Relaxed crystal structures

CuFe2O4 (I41/amd), relaxed in r2SCAN+U:
{"group": "I4_1/amd", "origin": 2, "cell": {"a": 6.114, "c": 7.928}, "sites": [["Cu", "4a", 0, 0.75, 0.125], ["Fe", "8d", 0, 0, 0.5], ["O", "16h", 0, 0.4703, 0.2466]]}

CuZn3Fe8O16 (P-4m2), relaxed in r2SCAN+U:
{"group": "P-4m2", "cell": {"a": 5.954, "c": 8.486}, "sites": [["Cu", "1a", 0, 0, 0], ["Zn", "1c", 0.5, 0.5, 0.5], ["Zn", "2g", 0, 0.5, 0.7508], ["Fe", "4k", 0.2498, 0.5, 0.125], ["Fe", "4j", 0.2496, 0, 0.6247], ["O", "4j", 0.2691, 0, 0.864], ["O", "4k", 0.2304, 0.5, 0.3641], ["O", "4k", 0.2693, 0.5, 0.8856], ["O", "4j", 0.2315, 0, 0.3854]]}
